Relaxed structures from a DFT study of F on O's site in amorphous In-Ga oxide (In:Ga = 1:2)

They can include metastable forms and reference structures, such as a clean host or a free molecule. Learned potentials proposed many of the starting structures, and made any amorphous part.

A periodic cell (FGa48In24O107, charge +1), relaxed in r2SCAN:
180
Lattice="13.0232 0 0 0 13.0232 0 0 0 13.0232" pbc="T T T"
O 1.623 4.602 0.006
O 0.422 7.064 0.196
Ga 9.206 8.195 0.482
O 9.676 10.011 0.467
Ga 11.427 10.571 0.459
O 9.299 3.412 0.564
O 8.419 6.427 0.649
O 2.944 1.235 0.671
O 0.486 2.224 0.657
O 11.964 4.355 0.719
Ga 2.645 12.438 0.754
Ga 7.475 3.536 0.993
O 9.028 12.52 1.008
In 3.541 4.772 1.233
In 2.16 8.137 1.202
O 11.085 1.309 1.291
O 6.799 1.825 1.316
Ga 0.412 5.553 1.268
In 5.137 10.592 1.404
O 0.898 12.545 1.436
O 6.909 9.484 1.577
Ga 8.174 10.898 1.645
In 5.886 7.563 1.733
O 6.617 12.158 1.908
Ga 11.91 2.915 2.042
O 4.15 8.716 2.048
Ga 1.706 1.811 2.106
O 5.184 5.6 2.102
O 2.125 6.167 2.129
O 3.646 11.776 2.111
O 11.619 11.029 2.202
O 9.409 8.321 2.434
O 2.7 3.453 2.688
O 1.704 9.418 2.676
In 10.129 12.95 2.733
O 7.684 4.11 2.754
Ga 6.769 0.722 2.922
O 12.828 5.158 3.023
In 0.568 11.155 3.032
O 0.198 2.243 3.15
O 9.982 5.651 3.142
O 2.704 0.969 3.433
O 6.948 6.894 3.408
O 9.001 11.056 3.399
O 10.712 2.915 3.526
Ga 6.226 5.016 3.523
Ga 8.774 7.017 3.511
In 10.671 9.562 3.52
O 8.443 0.907 3.721
Ga 9.272 4.006 3.744
Ga 3.918 2.285 3.795
O 5.237 0.847 3.943
O 11.936 7.879 3.937
Ga 3.338 9.136 3.904
Ga 3.554 12.342 3.922
In 1.671 5.009 3.99
Ga 11.57 6.11 3.994
O 5.188 3.57 4.068
O 4.45 10.616 4.251
O 11.38 13.005 4.412
O 1.857 11.733 4.47
O 12.422 10.291 4.616
O 4.426 7.846 4.884
In 12.231 1.955 4.953
Ga 0.213 8.548 5.179
O 2.029 8.881 5.252
O 3.109 5.195 5.417
O 0.834 6.579 5.437
O 8.698 7.193 5.362
O 8.776 4.28 5.473
O 6.259 5.321 5.467
In 6.42 7.477 5.52
In 8.195 11.018 5.474
O 0.531 3.836 5.605
O 10.072 9.897 5.603
In 8.98 1.233 5.726
O 3.567 2.452 5.719
Ga 11.377 11.572 5.671
Ga 4.618 4.265 5.768
O 11.185 5.631 5.796
O 6.496 12.233 5.776
O 6.739 9.555 5.88
Ga 5.146 10.923 5.936
O 3.835 12.501 6.021
O 0.805 1.279 6.138
In 5.392 1.031 6.229
O 7.24 2.104 6.314
In 2.941 7.183 6.254
Ga 1.852 2.731 6.431
O 9.642 12.356 6.449
In 1.714 12.473 6.378
O 10.728 2.089 6.454
Ga 12.887 5.368 6.468
Ga 9.409 5.914 6.549
Ga 7.246 3.96 6.638
O 12.797 11.665 6.834
O 12.373 8.434 6.915
Ga 10.561 8.839 7.06
O 5.417 3.645 7.33
O 4.878 10.064 7.649
O 4.142 6.151 7.682
O 6.588 7.549 7.677
O 8.399 4.902 7.856
O 9.77 7.386 7.879
Ga 6.698 9.412 7.904
O 7.732 11.025 7.873
O 2.28 8.344 7.997
O 2.127 3.293 8.129
Ga 11.024 1.833 8.237
O 0.185 5.668 8.218
O 10.455 10.282 8.225
O 5.407 0.465 8.297
Ga 9.464 11.943 8.442
In 0.39 7.756 8.579
Ga 12.705 12.118 8.59
O 1.341 12.946 8.578
O 11.132 0.05 8.739
In 3.883 4.333 8.779
Ga 3.582 9.338 8.798
Ga 6.66 12.219 8.802
O 12.299 3.024 8.882
Ga 5.431 6.765 8.866
O 8.199 0.274 8.954
Ga 0.834 4.15 9.264
O 9.762 2.57 9.431
Ga 8.51 4.621 9.704
O 7.342 9.171 9.658
O 12.781 10.607 9.685
Ga 5.033 1.111 9.947
In 8.953 7.88 9.862
O 4.617 8.15 9.856
O 2.308 5.069 10.009
Ga 11.015 10.189 10
O 7.306 3.311 10.128
O 5.287 5.383 10.071
O 2.921 10.481 10.055
Ga 1.735 0.642 10.194
Ga 8.182 1.649 10.203
O 4.479 2.831 10.246
O 5.799 11.373 10.203
Ga 11.231 3.537 10.36
O 7.818 6.233 10.374
O 9.632 11.318 10.377
O 10.864 8.467 10.539
O 0.478 7.767 10.622
O 3.533 0.302 10.737
O 1.446 2.358 10.919
O 12.819 4.591 10.913
O 9.998 4.808 10.889
O 6.479 1.056 11.075
Ga 5.789 3.982 11.199
Ga 4.177 11.352 11.211
Ga 6.95 9.988 11.287
In 1.158 10.584 11.275
O 0.767 12.673 11.382
In 1.635 6.215 11.513
Ga 4.556 8.134 11.702
O 8.967 0.932 11.828
O 11.587 2.309 11.785
In 3.228 2.361 11.999
Ga 12.161 7.952 11.95
O 8.039 8.399 11.974
Ga 9.408 12.028 12.095
Ga 7.305 6.46 12.163
O 5.194 9.828 12.164
Ga 0.267 3.381 12.253
O 2.918 7.68 12.345
O 7.643 11.364 12.309
O 11.26 12.056 12.416
O 6.982 4.526 12.54
O 12.735 9.649 12.577
O 2.774 11.062 12.564
O 4.454 3.821 12.665
O 5.648 7.056 12.697
F 4.956 12.375 12.784
Ga 10.095 1.944 12.861
In 6.923 0.236 12.956
In 12.691 0.43 12.962
In 10.133 5.277 13.015
O 10.787 7.26 12.958

A periodic cell (FGa48In24O107, charge +1), relaxed in HSE06:
180
Lattice="13.0232 0 0 0 13.0232 0 0 0 13.0232" pbc="T T T"
O 1.61 4.606 0.012
O 0.433 7.072 0.203
O 9.301 3.416 0.533
Ga 9.23 8.182 0.473
O 9.683 9.999 0.467
Ga 11.431 10.56 0.458
O 8.457 6.412 0.625
O 2.922 1.23 0.671
O 0.477 2.218 0.667
O 11.958 4.357 0.738
Ga 2.641 12.434 0.772
Ga 7.491 3.534 0.986
O 9.037 12.498 1.019
In 3.539 4.758 1.239
In 2.173 8.108 1.212
O 11.073 1.307 1.301
O 6.824 1.816 1.301
Ga 0.406 5.554 1.264
In 5.146 10.595 1.415
O 0.891 12.501 1.432
O 6.901 9.491 1.584
In 5.875 7.567 1.732
Ga 8.182 10.886 1.651
O 6.624 12.16 1.898
Ga 11.899 2.91 2.04
Ga 1.709 1.836 2.116
O 5.171 5.608 2.098
O 2.133 6.153 2.126
O 4.157 8.719 2.051
O 3.662 11.776 2.113
O 11.634 10.973 2.205
O 9.416 8.316 2.434
O 2.698 3.457 2.694
O 7.683 4.111 2.748
O 1.725 9.412 2.659
In 10.111 12.946 2.74
Ga 6.774 0.723 2.91
O 12.837 5.195 3.03
In 0.569 11.119 3.033
O 0.188 2.247 3.15
O 9.973 5.66 3.169
O 2.72 0.972 3.418
O 6.941 6.9 3.393
O 9 11.046 3.407
O 10.709 2.93 3.526
Ga 6.221 5.021 3.51
Ga 8.763 7.024 3.512
In 10.669 9.556 3.528
O 8.44 0.899 3.728
Ga 3.924 2.283 3.807
Ga 9.268 4.016 3.752
O 5.256 0.863 3.947
Ga 3.336 9.132 3.905
Ga 3.538 12.336 3.925
In 1.668 5.024 3.991
Ga 11.564 6.115 4.002
O 11.921 7.882 3.968
O 5.176 3.584 4.059
O 4.427 10.617 4.266
O 11.366 13 4.401
O 1.836 11.751 4.461
O 12.418 10.287 4.624
In 12.224 1.944 4.944
O 4.426 7.861 4.902
Ga 0.202 8.544 5.201
O 2.018 8.862 5.235
O 3.115 5.213 5.394
O 6.254 5.33 5.45
O 8.673 7.186 5.36
O 8.765 4.282 5.477
O 0.831 6.579 5.456
In 6.415 7.478 5.52
In 8.194 11.007 5.482
O 0.538 3.843 5.599
O 10.075 9.899 5.608
In 8.965 1.227 5.729
O 3.567 2.462 5.72
Ga 11.372 11.573 5.665
Ga 4.616 4.275 5.757
O 11.177 5.635 5.802
O 6.492 12.215 5.772
O 6.74 9.553 5.887
Ga 5.144 10.914 5.939
O 3.822 12.51 6.01
O 0.808 1.294 6.121
In 5.403 1.005 6.217
In 2.939 7.186 6.248
O 7.232 2.103 6.314
O 10.72 2.069 6.439
Ga 1.852 2.743 6.429
O 9.624 12.354 6.438
In 1.704 12.493 6.363
Ga 12.879 5.36 6.462
Ga 9.398 5.92 6.55
Ga 7.238 3.964 6.637
O 12.797 11.688 6.821
O 12.376 8.436 6.941
Ga 10.566 8.848 7.071
O 5.415 3.682 7.324
O 4.098 6.15 7.694
O 6.547 7.558 7.676
O 4.871 10.069 7.652
O 8.401 4.897 7.858
O 9.749 7.406 7.873
Ga 6.687 9.414 7.913
O 7.726 11.023 7.883
O 2.28 8.356 7.988
O 2.125 3.307 8.126
Ga 11.02 1.837 8.225
O 0.174 5.658 8.21
O 10.464 10.298 8.222
O 5.421 0.466 8.292
Ga 9.467 11.948 8.444
In 0.414 7.726 8.572
Ga 12.704 12.126 8.578
O 1.333 12.962 8.577
O 11.132 0.054 8.711
In 3.877 4.333 8.786
Ga 3.573 9.349 8.803
Ga 6.665 12.217 8.816
O 12.3 3.014 8.878
Ga 5.391 6.772 8.858
O 8.202 0.268 8.965
Ga 0.829 4.161 9.26
O 9.768 2.557 9.432
Ga 8.519 4.618 9.706
O 7.345 9.169 9.663
O 12.784 10.636 9.692
Ga 5.044 1.116 9.937
In 8.951 7.885 9.865
O 4.598 8.154 9.862
O 2.3 5.079 10.007
Ga 11.026 10.194 9.994
O 5.295 5.383 10.057
O 2.914 10.485 10.063
Ga 1.733 0.651 10.192
Ga 8.19 1.644 10.21
O 4.495 2.834 10.247
O 7.325 3.311 10.156
O 5.794 11.371 10.206
Ga 11.243 3.513 10.363
O 7.854 6.229 10.392
O 9.661 11.333 10.38
O 10.854 8.477 10.528
O 0.461 7.709 10.606
O 3.536 0.319 10.724
O 1.476 2.357 10.939
O 12.825 4.562 10.912
O 10.016 4.788 10.878
O 6.485 1.045 11.068
Ga 5.789 3.993 11.198
Ga 4.179 11.352 11.213
Ga 6.953 9.981 11.298
In 1.153 10.632 11.278
O 0.761 12.7 11.388
In 1.641 6.206 11.524
Ga 4.557 8.136 11.709
O 8.97 0.926 11.839
O 11.595 2.302 11.795
Ga 12.169 7.953 11.931
In 3.258 2.325 12
O 8.046 8.4 11.979
Ga 9.418 12.026 12.099
Ga 0.293 3.362 12.248
Ga 7.317 6.46 12.168
O 5.194 9.829 12.166
O 7.654 11.368 12.297
O 2.931 7.656 12.36
O 11.263 12.064 12.45
O 12.727 9.658 12.535
O 6.957 4.533 12.556
O 2.772 11.09 12.552
O 4.429 3.819 12.66
O 5.67 7.078 12.7
F 4.962 12.385 12.778
In 6.931 0.227 12.947
Ga 10.103 1.939 12.861
O 10.804 7.25 12.934
In 12.697 0.422 12.988
In 10.153 5.269 12.983

A periodic cell (FGa48In24O107, charge -1), relaxed in r2SCAN:
180
Lattice="13.0232 0 0 0 13.0232 0 0 0 13.0232" pbc="T T T"
In 10.13 5.29 0.011
O 1.638 4.722 0.068
O 0.376 7.108 0.213
Ga 9.172 8.204 0.499
O 9.64 10.022 0.459
Ga 11.392 10.607 0.461
O 2.76 1.169 0.598
O 0.448 2.313 0.606
O 9.287 3.418 0.574
O 8.406 6.422 0.688
Ga 2.492 12.361 0.736
O 11.862 4.459 0.864
O 9.046 12.537 1.007
Ga 7.496 3.564 1.053
In 3.526 4.862 1.185
In 2.114 8.175 1.185
O 11.049 1.322 1.309
Ga 0.341 5.583 1.278
O 6.913 1.845 1.432
In 5.106 10.609 1.421
O 0.753 12.498 1.377
O 6.882 9.497 1.593
Ga 8.136 10.94 1.606
In 5.869 7.587 1.734
O 6.602 12.169 1.9
Ga 11.864 2.945 2.002
O 4.116 8.725 2.046
Ga 1.686 1.871 2.069
O 5.163 5.633 2.133
O 3.576 11.794 2.086
O 2.108 6.227 2.151
O 11.575 10.991 2.221
O 9.402 8.306 2.448
O 2.724 3.478 2.641
O 1.673 9.46 2.665
O 7.699 4.179 2.804
In 10.13 12.949 2.753
Ga 6.81 0.696 2.951
In 0.509 11.183 3.046
O 0.177 2.281 3.1
O 12.855 5.221 3.081
O 9.979 5.662 3.203
O 2.688 1.006 3.397
O 6.928 6.938 3.43
O 8.989 11.049 3.374
O 10.708 2.926 3.545
Ga 6.211 5.051 3.546
Ga 8.755 7.016 3.54
In 10.647 9.55 3.542
O 8.468 0.853 3.805
Ga 3.92 2.308 3.776
Ga 9.276 4.014 3.803
O 5.228 0.866 3.909
Ga 3.313 9.138 3.884
Ga 3.505 12.353 3.897
In 1.696 5.052 3.974
Ga 11.567 6.118 4.038
O 11.937 7.887 3.977
O 5.189 3.591 4.076
O 4.424 10.621 4.21
O 11.478 12.993 4.37
O 1.805 11.781 4.469
O 12.397 10.295 4.658
In 12.231 1.966 4.924
O 4.417 7.865 4.886
Ga 0.201 8.548 5.223
O 2.015 8.889 5.24
O 3.122 5.203 5.402
O 8.679 7.168 5.396
In 8.201 10.997 5.42
O 8.785 4.283 5.534
O 6.256 5.342 5.485
O 0.845 6.588 5.518
In 6.411 7.499 5.548
O 0.536 3.834 5.577
O 10.015 9.812 5.595
O 6.509 12.215 5.646
O 3.576 2.454 5.698
Ga 11.434 11.611 5.68
In 8.938 1.199 5.839
Ga 4.621 4.264 5.786
O 11.191 5.626 5.832
O 6.735 9.574 5.891
Ga 5.156 10.907 5.896
O 3.828 12.487 5.961
O 0.806 1.289 6.126
In 5.403 0.988 6.168
O 7.197 2.138 6.263
In 2.941 7.188 6.254
Ga 1.863 2.738 6.399
O 9.696 12.297 6.376
In 1.734 12.492 6.407
O 10.727 2.068 6.452
Ga 12.895 5.329 6.495
Ga 9.408 5.902 6.593
Ga 7.234 3.98 6.672
O 12.827 11.692 6.88
O 12.363 8.448 6.95
Ga 10.542 8.828 7.071
O 5.423 3.677 7.353
O 4.824 10.012 7.586
O 4.155 6.147 7.664
O 6.592 7.598 7.689
O 8.39 4.895 7.915
O 9.797 7.358 7.91
O 7.671 11.102 7.92
O 2.25 8.312 7.989
Ga 6.67 9.483 7.958
O 2.173 3.339 8.067
O 5.36 0.384 8.181
Ga 11.018 1.878 8.249
O 10.414 10.283 8.218
O 0.133 5.586 8.258
Ga 9.463 11.957 8.363
O 8.339 0.431 8.616
In 0.384 7.654 8.569
Ga 12.756 12.224 8.631
O 1.415 12.989 8.618
O 11.148 0.087 8.714
In 3.894 4.348 8.828
Ga 5.428 6.785 8.841
Ga 3.553 9.324 8.778
O 12.31 3.005 8.93
Ga 6.709 12.337 8.969
Ga 0.901 4.029 9.314
O 9.767 2.653 9.428
O 7.388 9.14 9.665
O 12.718 10.71 9.72
Ga 4.983 1.156 9.785
Ga 8.608 4.532 9.762
O 4.588 8.14 9.84
O 2.285 5.178 9.943
In 8.962 7.841 9.884
Ga 10.955 10.271 10
O 2.854 10.432 10.037
Ga 8.238 1.623 10.068
O 5.33 5.436 10.081
O 5.754 11.154 10.116
O 4.586 2.849 10.191
Ga 1.897 0.701 10.26
O 7.353 3.271 10.255
O 9.56 11.414 10.338
O 6.617 0.615 10.522
Ga 11.35 3.47 10.504
O 7.926 6.16 10.456
O 0.4 7.754 10.613
O 10.813 8.56 10.577
O 3.653 0.173 10.675
O 1.568 2.451 10.673
O 10.108 4.774 10.94
O 12.928 4.476 11.032
Ga 5.76 4.018 11.209
Ga 4.16 11.272 11.156
Ga 6.906 9.964 11.287
In 1.103 10.641 11.266
O 0.828 12.754 11.398
In 1.581 6.234 11.504
Ga 4.535 8.073 11.69
O 8.827 0.938 11.82
O 11.458 2.102 11.766
Ga 12.117 8 11.96
O 7.987 8.384 12.008
Ga 0.866 3.297 12.144
Ga 9.348 12.045 12.098
Ga 7.296 6.435 12.197
O 5.163 9.743 12.166
O 7.584 11.38 12.324
O 2.898 7.643 12.353
O 11.22 12.059 12.378
O 4.301 3.912 12.569
O 6.923 4.525 12.609
O 12.708 9.681 12.587
O 2.712 10.989 12.557
In 4.45 1.838 12.673
O 5.621 7.009 12.712
In 6.814 0.329 12.831
F 4.934 12.139 12.78
In 12.616 0.519 12.875
Ga 9.998 1.905 12.879
O 10.744 7.29 12.945

A periodic cell (FGa48In24O107, charge -1), relaxed in HSE06:
180
Lattice="13.0232 0 0 0 13.0232 0 0 0 13.0232" pbc="T T T"
O 1.639 4.72 0.066
O 0.392 7.112 0.217
Ga 9.197 8.193 0.485
O 9.646 10.012 0.457
Ga 11.393 10.6 0.459
O 2.767 1.169 0.615
O 0.455 2.305 0.603
O 9.296 3.426 0.551
O 8.447 6.408 0.66
Ga 2.495 12.363 0.748
O 11.864 4.462 0.881
Ga 7.514 3.568 1.043
O 9.059 12.512 1.022
In 3.527 4.845 1.197
In 2.131 8.146 1.194
O 11.04 1.325 1.318
Ga 0.346 5.584 1.276
O 6.949 1.845 1.418
In 5.112 10.62 1.436
O 0.753 12.473 1.376
O 6.87 9.508 1.598
Ga 8.139 10.933 1.616
In 5.86 7.596 1.729
O 6.609 12.175 1.9
Ga 11.854 2.942 2.005
Ga 1.692 1.88 2.079
O 5.152 5.649 2.127
O 2.118 6.211 2.149
O 4.123 8.731 2.051
O 3.58 11.788 2.095
O 11.591 10.945 2.221
O 9.409 8.305 2.445
O 2.719 3.478 2.65
O 1.69 9.448 2.649
O 7.7 4.187 2.796
In 10.119 12.945 2.756
Ga 6.819 0.707 2.937
In 0.514 11.146 3.039
O 0.169 2.278 3.096
O 12.864 5.255 3.085
O 9.974 5.674 3.225
O 2.709 1.008 3.393
O 6.925 6.949 3.413
O 8.987 11.04 3.386
Ga 6.208 5.063 3.532
Ga 8.748 7.025 3.537
In 10.643 9.547 3.548
O 10.709 2.946 3.55
O 8.472 0.851 3.803
Ga 3.93 2.307 3.792
Ga 9.273 4.029 3.804
O 5.26 0.894 3.921
Ga 3.312 9.133 3.887
Ga 3.481 12.345 3.906
In 1.692 5.059 3.977
Ga 11.565 6.123 4.048
O 11.921 7.891 4.006
O 5.176 3.614 4.063
O 4.4 10.623 4.229
O 11.45 12.998 4.369
O 1.778 11.794 4.462
O 12.39 10.296 4.66
In 12.228 1.959 4.916
O 4.415 7.878 4.905
Ga 0.19 8.547 5.242
O 2.002 8.87 5.224
O 3.126 5.221 5.382
O 8.66 7.165 5.39
In 8.196 10.988 5.428
O 8.775 4.288 5.531
O 6.254 5.356 5.466
O 0.84 6.587 5.535
In 6.408 7.503 5.547
O 0.543 3.84 5.571
O 10.017 9.818 5.6
O 3.579 2.47 5.699
Ga 11.422 11.612 5.673
O 6.502 12.197 5.655
In 8.942 1.198 5.823
Ga 4.622 4.281 5.774
O 11.187 5.628 5.839
O 6.733 9.572 5.897
Ga 5.15 10.901 5.902
O 3.812 12.5 5.951
O 0.812 1.305 6.108
In 5.419 0.97 6.163
In 2.937 7.189 6.249
O 7.207 2.127 6.274
O 10.726 2.055 6.443
Ga 1.867 2.75 6.396
O 9.676 12.297 6.371
In 1.72 12.51 6.394
Ga 12.891 5.322 6.494
Ga 9.398 5.909 6.59
Ga 7.234 3.977 6.669
O 12.821 11.711 6.863
O 12.364 8.447 6.973
Ga 10.546 8.837 7.079
O 5.428 3.709 7.338
O 4.815 10.021 7.592
O 4.119 6.141 7.673
O 6.552 7.606 7.686
O 8.398 4.887 7.912
O 9.774 7.377 7.902
O 7.664 11.098 7.934
O 2.248 8.315 7.98
Ga 6.657 9.486 7.967
O 2.172 3.347 8.064
O 5.37 0.4 8.181
Ga 11.012 1.876 8.242
O 10.419 10.295 8.217
O 0.137 5.574 8.253
Ga 9.46 11.958 8.37
O 8.336 0.416 8.644
In 0.402 7.625 8.562
Ga 12.748 12.223 8.617
O 1.402 12.992 8.61
O 11.145 0.086 8.692
In 3.89 4.345 8.831
Ga 5.396 6.786 8.833
Ga 3.542 9.326 8.781
O 12.307 2.994 8.929
Ga 6.706 12.342 8.973
Ga 0.901 4.02 9.321
O 9.769 2.638 9.428
O 7.38 9.135 9.671
O 12.718 10.728 9.724
Ga 4.981 1.157 9.792
Ga 8.615 4.529 9.76
O 4.567 8.135 9.841
In 8.956 7.849 9.883
O 2.283 5.165 9.957
Ga 10.963 10.268 9.995
O 2.846 10.427 10.044
Ga 8.238 1.621 10.079
O 5.335 5.435 10.071
O 5.753 11.162 10.121
O 4.601 2.857 10.182
Ga 1.891 0.702 10.25
O 7.368 3.273 10.269
O 9.585 11.415 10.348
O 6.612 0.623 10.526
Ga 11.355 3.447 10.504
O 7.956 6.16 10.464
O 0.388 7.702 10.599
O 10.809 8.559 10.559
O 3.644 0.169 10.651
O 1.569 2.448 10.669
O 10.12 4.754 10.931
O 12.928 4.453 11.034
Ga 5.761 4.02 11.207
Ga 4.154 11.274 11.152
Ga 6.903 9.966 11.293
In 1.098 10.68 11.267
O 0.816 12.775 11.397
In 1.591 6.228 11.51
Ga 4.539 8.071 11.691
O 8.822 0.93 11.834
O 11.456 2.091 11.775
Ga 12.127 8 11.939
O 7.998 8.384 12.009
Ga 0.875 3.291 12.144
Ga 9.353 12.04 12.105
Ga 7.311 6.436 12.197
O 5.161 9.739 12.155
O 7.588 11.387 12.317
O 2.914 7.618 12.367
O 11.22 12.07 12.409
O 12.697 9.689 12.547
O 2.705 11.016 12.544
O 4.307 3.894 12.592
O 6.913 4.53 12.612
In 4.464 1.834 12.706
O 5.646 7.029 12.712
In 6.808 0.325 12.818
F 4.935 12.12 12.785
In 12.619 0.518 12.891
Ga 9.998 1.9 12.882
O 10.766 7.281 12.924
In 10.155 5.282 13.004

A periodic cell (Ga48In24O108), relaxed in r2SCAN:
180
Lattice="13.0232 0 0 0 13.0232 0 0 0 13.0232" pbc="T T T"
O 1.629 4.615 0.003
In 10.157 5.269 0.004
O 0.439 7.092 0.194
Ga 11.401 10.6 0.438
Ga 9.228 8.185 0.489
O 9.674 10.001 0.489
O 9.323 3.406 0.578
O 2.991 1.268 0.689
O 0.497 2.235 0.658
O 11.99 4.372 0.723
O 8.446 6.413 0.657
Ga 2.861 12.433 0.689
Ga 7.492 3.497 0.977
O 9.069 12.511 1.022
In 3.547 4.761 1.235
In 2.199 8.182 1.167
O 11.111 1.315 1.291
O 6.796 1.797 1.284
Ga 0.441 5.579 1.268
In 5.14 10.633 1.397
O 1.028 12.666 1.475
O 6.911 9.498 1.587
Ga 8.181 10.915 1.635
In 5.895 7.582 1.721
Ga 11.958 2.914 2.033
O 6.642 12.159 1.963
Ga 1.701 1.677 2.105
O 5.186 5.617 2.1
O 2.146 6.184 2.121
O 4.163 8.733 2.052
O 11.677 11.058 2.173
O 3.572 11.699 2.202
O 9.44 8.318 2.438
O 2.71 3.443 2.693
O 7.693 4.092 2.741
O 1.686 9.367 2.705
In 10.155 12.958 2.728
Ga 6.804 0.744 2.917
O 12.852 5.167 3.022
In 0.644 11.173 2.981
O 10 5.652 3.138
O 0.222 2.216 3.154
O 6.97 6.899 3.393
O 9.033 11.057 3.401
O 2.733 0.965 3.484
O 10.75 2.935 3.518
Ga 6.243 5.026 3.505
Ga 8.794 7.02 3.51
In 10.708 9.582 3.497
O 8.479 0.94 3.713
Ga 9.289 4 3.726
Ga 3.933 2.301 3.787
O 11.946 7.887 3.944
Ga 3.357 9.13 3.904
O 5.285 0.895 3.952
In 1.706 5.007 3.971
Ga 11.59 6.114 3.988
Ga 3.539 12.325 3.969
O 5.193 3.6 4.064
O 4.453 10.604 4.302
O 11.374 0.001 4.426
O 1.838 11.731 4.511
O 12.451 10.311 4.583
O 4.443 7.832 4.88
In 12.246 1.97 4.954
Ga 0.238 8.571 5.162
O 2.054 8.894 5.269
O 3.113 5.199 5.432
O 0.856 6.595 5.429
O 8.715 7.197 5.358
O 8.796 4.284 5.457
O 6.285 5.332 5.458
In 6.44 7.484 5.511
In 8.218 11.022 5.464
O 0.549 3.847 5.596
O 10.109 9.91 5.604
In 9.002 1.233 5.723
O 3.591 2.47 5.724
Ga 11.396 11.572 5.654
Ga 4.637 4.284 5.765
O 11.207 5.636 5.79
O 6.516 12.235 5.765
O 6.773 9.556 5.889
Ga 5.17 10.93 5.96
O 3.845 12.515 6.032
O 0.815 1.297 6.149
In 5.417 1.036 6.218
O 7.265 2.11 6.321
In 2.953 7.196 6.259
Ga 1.874 2.747 6.422
In 1.714 12.49 6.403
O 10.741 2.104 6.457
Ga 12.914 5.382 6.457
Ga 9.434 5.92 6.539
O 9.648 12.359 6.455
Ga 7.268 3.969 6.626
O 12.791 11.669 6.84
O 12.403 8.459 6.913
Ga 10.592 8.858 7.069
O 5.443 3.667 7.326
O 4.162 6.155 7.666
O 6.617 7.551 7.668
O 4.909 10.069 7.662
O 8.425 4.908 7.846
O 9.802 7.391 7.867
Ga 6.729 9.416 7.912
O 7.734 11.042 7.886
O 2.308 8.375 8.014
O 2.138 3.298 8.127
Ga 11.022 1.853 8.242
O 0.2 5.679 8.21
O 10.452 10.289 8.248
O 5.409 0.454 8.291
Ga 9.457 11.95 8.45
In 0.417 7.768 8.577
Ga 12.686 12.126 8.594
O 1.323 12.955 8.582
O 11.122 0.069 8.748
In 3.894 4.347 8.771
Ga 5.455 6.765 8.845
Ga 3.609 9.371 8.826
Ga 6.662 12.22 8.843
O 12.306 3.037 8.886
O 8.2 0.286 8.965
Ga 0.846 4.156 9.267
O 9.759 2.604 9.426
Ga 8.536 4.601 9.693
O 7.383 9.158 9.656
O 12.771 10.622 9.693
O 4.633 8.138 9.833
Ga 5 1.125 9.923
In 8.98 7.857 9.854
O 2.317 5.098 9.985
Ga 11.003 10.206 10.032
O 7.308 3.314 10.117
O 5.296 5.407 10.074
O 2.972 10.517 10.095
Ga 1.716 0.681 10.186
Ga 8.174 1.654 10.218
O 4.496 2.864 10.223
O 5.827 11.341 10.226
Ga 11.244 3.554 10.367
O 7.837 6.217 10.366
O 9.616 11.334 10.404
O 10.876 8.466 10.528
O 0.496 7.782 10.621
O 3.491 0.402 10.739
O 1.434 2.404 10.912
O 12.83 4.619 10.914
O 10.011 4.822 10.893
O 6.454 1.052 11.049
Ga 5.794 3.993 11.191
Ga 6.984 9.967 11.296
In 1.155 10.6 11.27
Ga 4.237 11.256 11.341
O 0.779 12.693 11.383
In 1.631 6.209 11.51
Ga 4.594 8.044 11.675
O 8.975 0.962 11.817
O 11.595 2.338 11.786
Ga 12.169 7.96 11.948
In 3.234 2.357 11.987
O 8.07 8.381 11.977
O 5.239 9.714 12.139
Ga 9.373 12.099 12.113
Ga 7.345 6.433 12.164
Ga 0.272 3.392 12.257
O 7.63 11.367 12.344
O 2.969 7.6 12.351
O 11.255 12.097 12.407
O 7.01 4.5 12.531
O 12.687 9.669 12.544
O 4.456 3.833 12.647
O 5.687 7.001 12.7
O 2.658 10.884 12.664
In 6.651 0.164 12.935
Ga 10.112 1.937 12.862
O 4.776 12.238 12.879
In 12.734 0.411 12.996
O 10.803 7.253 12.953
